Relaxed structures from a DFT study of the etch step (*O)3Si(NH2) + HF(g) + H2O(g) → (*O)3SiF + H2O(g) + NH3(g) (HF replacing NH2, with H2O as the proton's relay) on α-cristobalite SiO2(101) with 4.9 single silanols per nm²

They can include metastable forms, forms that only their symmetry keeps from distorting, and reference structures, such as a clean host or a free molecule. Many lattices were held, and may come from another functional. Learned potentials proposed many of the starting structures, and made any amorphous part.

A slab (1 F, 20 H, 1 N, 64 O and 32 Si atoms), relaxed in r2SCAN+rVV10 with the first 40 atoms held:
118
Lattice="12.8567 0 0 -2.0524 12.6918 0 0 0 25" pbc="T T F"
H 7.08 2.814 6
H 3.353 5.987 6
H -0.375 9.16 6
H 8.755 12.333 6
H 1.73 0.184 6.474
H 10.859 3.357 6.474
H 7.132 6.53 6.474
H 3.405 9.703 6.474
O 5.86 1.102 7.332
O 2.133 4.275 7.332
O 11.262 7.448 7.332
O 7.535 10.621 7.332
Si 6.589 2.542 7.355
Si 2.862 5.715 7.355
Si -0.866 8.888 7.355
Si 8.264 12.061 7.355
Si 2.254 0.295 7.843
O 9.267 0.518 7.774
Si 11.383 3.467 7.843
O 5.539 3.691 7.774
Si 7.656 6.64 7.843
O 1.812 6.864 7.774
Si 3.929 9.813 7.843
O 10.941 10.037 7.774
O 0 2.816 7.898
O 9.129 5.989 7.898
O 5.402 9.162 7.898
O 1.675 12.335 7.898
Si 5.232 0.017 8.345
O 2.383 1.84 8.29
Si 1.505 3.19 8.345
O 11.512 5.013 8.29
Si 10.634 6.363 8.345
O 7.785 8.186 8.29
Si 6.907 9.536 8.345
O 4.058 11.358 8.29
O 7.806 2.577 8.414
O 4.078 5.75 8.414
O 0.351 8.923 8.414
O 9.481 12.096 8.414
Si 9.111 1.722 8.848
Si 10.773 11.236 8.849
O 10.409 2.68 8.866
Si 5.379 4.893 8.854
O 6.681 5.849 8.865
Si 1.65 8.065 8.856
O 2.954 9.021 8.865
O -0.773 12.185 8.868
O 1.527 3.845 9.813
O 10.671 7.02 9.816
O 6.948 10.178 9.821
O 5.229 0.597 9.865
O 10.492 10.654 10.327
O 8.948 1.156 10.354
O 5.201 4.317 10.354
O 1.464 7.497 10.358
O 0.14 2.126 11.23
O 9.209 5.344 11.197
Si 9.996 6.758 11.249
O 5.453 8.533 11.224
Si 4.596 0.384 11.342
Si 0.88 3.568 11.259
Si 6.267 9.932 11.253
O 1.729 11.681 11.378
O -0.174 4.747 11.603
O 8.963 7.952 11.588
O 5.268 11.161 11.573
O 3.636 1.631 11.701
Si 11.037 10.815 11.841
Si 9.454 1.393 11.874
Si 5.69 4.547 11.884
Si 1.928 7.692 11.901
O -0.367 10.131 11.929
O 10.913 0.767 12.143
O 7.162 3.932 12.13
O 3.41 7.091 12.136
O 5.814 6.12 12.233
O -1.65 12.372 12.237
O 9.561 2.956 12.253
O 2.024 9.248 12.321
Si 12.479 1.086 12.372
O 2.053 3.622 12.36
Si 8.707 4.322 12.357
O 11.15 6.762 12.382
Si 4.954 7.48 12.359
O 7.415 9.938 12.394
Si 1.108 10.585 12.41
O 5.775 0.349 12.47
Si -0.392 5.884 12.738
Si 8.733 9.064 12.743
Si 5.115 12.268 12.743
O 8.386 0.63 12.825
Si 3.373 2.795 12.807
O 0.889 6.866 12.829
O 10.003 10.058 12.836
O 4.649 3.793 12.859
O -0.121 1.754 13.835
O 8.941 5.032 13.808
O 5.189 8.163 13.825
O 0.967 11.151 13.905
H 9.851 4.987 14.142
H 6.102 8.121 14.148
H 0.788 1.716 14.17
O 2.985 2.191 14.249
O -0.761 5.175 14.16
O 8.373 8.327 14.153
H 5.021 10.435 14.182
H -0.352 4.321 14.345
H 8.714 7.432 14.279
N 5.074 11.451 14.279
H 1.692 11.475 14.468
H 5.896 11.654 14.84
H 3.655 2.054 14.95
H 3.784 11.774 15.176
O 2.901 11.973 15.67
H 4.853 0.722 15.998
F 4.755 1.69 16.124
H 2.853 11.388 16.433

A slab (1 F, 20 H, 1 N, 64 O and 32 Si atoms), relaxed in r2SCAN+rVV10 with the first 40 atoms held:
118
Lattice="12.8567 0 0 -2.0524 12.6918 0 0 0 25" pbc="T T F"
H 7.08 2.814 6
H 3.353 5.987 6
H -0.375 9.16 6
H 8.755 12.333 6
H 1.73 0.184 6.474
H 10.859 3.357 6.474
H 7.132 6.53 6.474
H 3.405 9.703 6.474
O 5.86 1.102 7.332
O 2.133 4.275 7.332
O 11.262 7.448 7.332
O 7.535 10.621 7.332
Si 6.589 2.542 7.355
Si 2.862 5.715 7.355
Si -0.866 8.888 7.355
Si 8.264 12.061 7.355
Si 2.254 0.295 7.843
O 9.267 0.518 7.774
Si 11.383 3.467 7.843
O 5.539 3.691 7.774
Si 7.656 6.64 7.843
O 1.812 6.864 7.774
Si 3.929 9.813 7.843
O 10.941 10.037 7.774
O 0 2.816 7.898
O 9.129 5.989 7.898
O 5.402 9.162 7.898
O 1.675 12.335 7.898
Si 5.232 0.017 8.345
O 2.383 1.84 8.29
Si 1.505 3.19 8.345
O 11.512 5.013 8.29
Si 10.634 6.363 8.345
O 7.785 8.186 8.29
Si 6.907 9.536 8.345
O 4.058 11.358 8.29
O 7.806 2.577 8.414
O 4.078 5.75 8.414
O 0.351 8.923 8.414
O 9.481 12.096 8.414
Si 1.651 8.06 8.848
Si 9.107 1.72 8.856
O 10.409 2.676 8.866
Si 5.378 4.892 8.853
O 6.68 5.848 8.865
O 2.949 9.023 8.867
Si 10.786 11.238 8.858
O -0.774 12.199 8.865
O 5.202 0.677 9.82
O 1.514 3.87 9.8
O 10.656 7.012 9.821
O 6.915 10.185 9.822
O 1.459 7.426 10.321
O 8.924 1.157 10.362
O 5.186 4.314 10.352
O 10.646 10.67 10.37
O 0.072 2.209 11.223
Si 0.829 3.644 11.233
O 9.166 5.382 11.236
O 5.425 8.563 11.249
Si 4.562 0.489 11.288
Si 9.964 6.793 11.256
Si 6.231 9.969 11.264
O 1.712 11.767 11.318
O -0.214 4.836 11.553
O 8.96 8.019 11.566
O 5.224 11.187 11.591
O 3.549 1.693 11.658
Si 9.383 1.389 11.902
Si 5.655 4.561 11.885
Si 1.921 7.679 11.852
Si 11.071 10.913 11.919
O 3.39 7.086 12.146
O 2.035 9.263 12.115
O 10.863 0.805 12.171
O 7.119 3.945 12.155
O 5.79 6.135 12.214
O 9.494 2.961 12.261
O 1.999 3.725 12.34
O -0.317 10.333 12.277
O -1.687 12.486 12.266
O 5.766 0.533 12.365
Si 12.412 1.186 12.38
Si 8.663 4.339 12.38
O 11.113 6.816 12.397
Si 4.934 7.494 12.373
O 7.396 9.984 12.389
Si 1.259 10.643 12.395
Si -0.422 5.939 12.725
Si 8.723 9.123 12.731
Si 4.995 12.304 12.749
O 8.335 0.599 12.849
Si 3.295 2.855 12.768
O 0.853 6.934 12.816
O 9.99 10.128 12.836
O 4.593 3.816 12.855
O -0.176 1.894 13.826
O 8.901 5.035 13.836
O 5.159 8.142 13.849
O 1.71 11.143 13.89
H 2.708 11.158 13.997
H 0.76 1.949 14.088
O -0.758 5.193 14.134
O 8.386 8.374 14.139
O 2.815 2.257 14.193
H 9.808 4.987 14.173
H 6.071 8.133 14.174
N 4.551 11.461 14.173
H -0.406 4.303 14.261
H 8.735 7.483 14.264
H 4.967 10.543 14.301
H 3.281 1.598 14.739
H 4.558 11.969 15.058
H 1.407 12.166 15.144
O 3.544 0.201 15.818
H 5.032 0.26 16.362
H 2.863 0.062 16.483
F 5.964 0.28 16.584

A slab (1 F, 15 H, 63 O and 32 Si atoms), relaxed in r2SCAN+rVV10 with the first 40 atoms held:
111
Lattice="12.8567 0 0 -2.0524 12.6918 0 0 0 25" pbc="T T F"
H 7.08 2.814 6
H 3.353 5.987 6
H -0.375 9.16 6
H 8.755 12.333 6
H 1.73 0.184 6.474
H 10.859 3.357 6.474
H 7.132 6.53 6.474
H 3.405 9.703 6.474
O 5.86 1.102 7.332
O 2.133 4.275 7.332
O 11.262 7.448 7.332
O 7.535 10.621 7.332
Si 6.589 2.542 7.355
Si 2.862 5.715 7.355
Si -0.866 8.888 7.355
Si 8.264 12.061 7.355
Si 2.254 0.295 7.843
O 9.267 0.518 7.774
Si 11.383 3.467 7.843
O 5.539 3.691 7.774
Si 7.656 6.64 7.843
O 1.812 6.864 7.774
Si 3.929 9.813 7.843
O 10.941 10.037 7.774
O 0 2.816 7.898
O 9.129 5.989 7.898
O 5.402 9.162 7.898
O 1.675 12.335 7.898
Si 5.232 0.017 8.345
O 2.383 1.84 8.29
Si 1.505 3.19 8.345
O 11.512 5.013 8.29
Si 10.634 6.363 8.345
O 7.785 8.186 8.29
Si 6.907 9.536 8.345
O 4.058 11.358 8.29
O 7.806 2.577 8.414
O 4.078 5.75 8.414
O 0.351 8.923 8.414
O 9.481 12.096 8.414
Si 9.108 1.722 8.846
O 10.41 2.676 8.865
Si 5.379 4.892 8.85
O 6.68 5.849 8.865
Si 1.65 8.065 8.858
O 2.954 9.02 8.866
Si 10.776 11.238 8.851
O -0.772 12.188 8.868
O 5.26 0.629 9.84
O 1.545 3.818 9.831
O 10.673 7.019 9.815
O 6.905 10.169 9.832
O 8.926 1.147 10.343
O 5.203 4.293 10.341
O 10.521 10.681 10.343
O 1.453 7.496 10.358
O 0.134 2.101 11.228
O 9.214 5.341 11.196
Si 4.61 0.38 11.293
Si 0.886 3.536 11.272
Si 10.003 6.755 11.252
O 5.477 8.531 11.306
Si 6.278 9.935 11.299
O 1.769 11.661 11.297
O 3.589 1.592 11.622
O -0.151 4.722 11.621
O 8.983 7.953 11.599
O 5.282 11.157 11.664
Si 9.443 1.378 11.86
Si 5.707 4.525 11.864
Si 1.938 7.67 11.898
Si 11.065 10.825 11.86
O -0.324 10.173 11.955
O 10.898 0.722 12.087
O 7.177 3.905 12.113
O 3.413 7.049 12.094
O 9.587 2.944 12.223
O 5.812 6.089 12.218
Si 8.722 4.303 12.345
O 2.033 9.224 12.327
O -1.635 12.381 12.299
O 5.77 0.42 12.424
Si 12.444 1.074 12.363
O 2.04 3.541 12.411
O 11.167 6.747 12.374
Si 4.947 7.447 12.399
O 7.465 9.955 12.395
Si 1.182 10.59 12.376
Si 3.401 2.738 12.75
Si -0.383 5.87 12.746
O 8.379 0.647 12.828
O 4.664 3.739 12.828
O 0.9 6.845 12.831
Si 8.763 9.064 12.761
O 10.048 10.045 12.845
Si 5.083 12.32 12.763
O -0.233 1.78 13.825
O 8.945 4.996 13.804
O 5.085 8.023 13.9
O 1.283 11.199 13.872
H 1.032 12.117 14.017
H 9.853 4.963 14.144
H 0.631 1.683 14.243
O 3.15 2.012 14.195
O -0.765 5.162 14.164
H 5.967 8.226 14.236
O 8.424 8.337 14.173
F 4.936 11.691 14.197
H -0.397 4.287 14.333
H 8.718 7.425 14.288
H 3.851 2.069 14.85
